Relaxed structures: In0.4375Ga0.5625As/In0.5Al0.5As0.6875Sb0.3125 on In0.375Al0.625As(001)

Each layer is strained to the substrate's lattice, and an alloy is one quasirandom cell.

Bulk In0.5Al0.5As0.6875Sb0.3125, strained in its (001) plane (8 Al, 11 As, 8 In and 5 Sb atoms), relaxed in r2SCAN+rVV10:
32
Lattice="8.235 0 0 0 8.235 0 0 0 12.4154" pbc="T T T"
In 4.071 8.19 0.845
In 0.048 0.045 0.919
In 0.026 4.097 0.949
Al 4.079 4.13 0.87
As 6.056 4.203 2.331
As 2.175 4.101 2.438
As 6.17 8.158 2.442
As 2.073 0.024 2.55
Al 2.018 6.148 3.811
Al 6.239 6.132 3.821
Al 2.085 2.096 3.882
In 6.137 2.109 3.919
As 0.026 6.04 5.234
As 0.123 2.171 5.343
As 3.979 2.108 5.426
Sb 4.118 6.169 5.383
Al 4.075 0.127 6.82
Al 0.142 4.139 6.824
In 0.039 8.19 6.764
Al 4 4.035 6.93
Sb 6.209 4.067 8.315
Sb 6.087 0.065 8.437
As 2.057 4.167 8.417
Sb 2.151 8.162 8.544
Al 2.187 6.018 10.026
In 2.068 2.165 10.146
In 6.018 6.135 10.108
In 6.173 2.116 10.262
Sb 0.097 6.17 11.575
As 3.97 6.029 11.721
As 0.034 2.087 11.758
As 4.09 2.166 11.834

A superlattice of the two layers (12 Al, 42 As, 14 Ga, 22 In and 6 Sb atoms), relaxed in r2SCAN:
96
Lattice="8.235 0 0 0 8.235 0 0 0 36.1974" pbc="T T T"
In 8.216 8.2 0.633
In 8.212 4.144 0.663
Ga 4.111 0.047 0.805
Ga 4.115 4.07 0.753
As 6.113 0.023 2.243
As 6.082 4.098 2.217
As 2.129 4.201 2.165
As 2.099 8.152 2.197
Ga 2.097 6.16 3.626
Ga 6.128 6.163 3.6
In 2.068 2.075 3.682
Ga 6.142 2.077 3.652
As 8.221 6.093 4.948
As 8.109 2.154 5.103
As 4.123 6.177 5.061
As 4.222 2.055 5.179
Ga 4.146 4.153 6.499
Ga 8.183 4.17 6.499
Ga 4.159 8.197 6.507
In 8.194 8.194 6.525
As 2.061 4.126 7.828
As 2.173 0.001 7.92
As 6.151 4.229 7.952
As 6.06 8.134 8.043
In 2.129 2.088 9.482
In 6.12 2.086 9.49
In 2.118 6.156 9.483
Ga 6.117 6.161 9.485
As 8.129 6.184 10.867
As 0.008 2.052 10.983
As 4.227 6.156 11.072
As 4.126 2.075 11.193
Ga 4.164 4.154 12.537
In 8.198 4.155 12.5
Ga 4.162 8.196 12.513
In 8.196 8.197 12.529
As 2.155 4.229 13.931
As 2.174 8.126 13.945
As 6.089 4.121 14.064
As 6.064 8.232 14.08
In 2.132 2.068 15.41
Ga 2.119 6.169 15.419
Ga 6.11 2.069 15.461
Ga 6.125 6.167 15.463
As 0.023 6.188 16.739
As 8.153 2.052 16.804
As 4.104 6.092 16.911
As 4.208 2.139 17.018
In 0.014 4.134 18.362
Al 4.127 4.148 18.426
In 0.002 8.227 18.389
In 4.135 8.197 18.486
As 2.15 4.106 19.911
As 6.107 4.218 19.873
As 2.031 0.022 20.048
As 6.225 8.153 20.051
Al 2.01 6.145 21.322
Al 2.069 2.101 21.391
Al 6.265 6.12 21.396
In 6.176 2.129 21.475
As 0.05 6.034 22.798
As 3.978 2.109 22.942
As 0.149 2.177 22.908
Sb 4.108 6.164 22.913
In 0.049 8.19 24.326
Al 4.073 0.128 24.358
Al 0.154 4.14 24.39
Al 3.997 4.03 24.47
Sb 6.208 4.066 25.868
Sb 6.084 0.065 25.993
As 2.065 4.166 25.975
Sb 2.162 8.16 26.107
Al 2.184 6.012 27.594
In 2.066 2.169 27.71
In 6.024 6.131 27.676
In 6.176 2.118 27.831
Sb 0.103 6.157 29.167
As 0.039 2.093 29.338
As 3.966 6.013 29.287
As 4.082 2.18 29.398
In 4.049 8.19 30.797
In 0.069 0.05 30.922
Al 4.068 4.128 30.881
In 0.033 4.087 30.981
As 6.041 4.186 32.349
As 6.142 8.16 32.37
As 2.186 4.088 32.498
As 2.103 0.028 32.562
Al 2.023 6.163 33.849
Al 6.209 6.169 33.774
In 6.08 2.058 33.91
Al 2.125 2.07 33.962
As 8.206 6.155 35.177
As 0.073 2.07 35.288
Sb 4.146 6.191 35.418
As 4.018 2.047 35.56
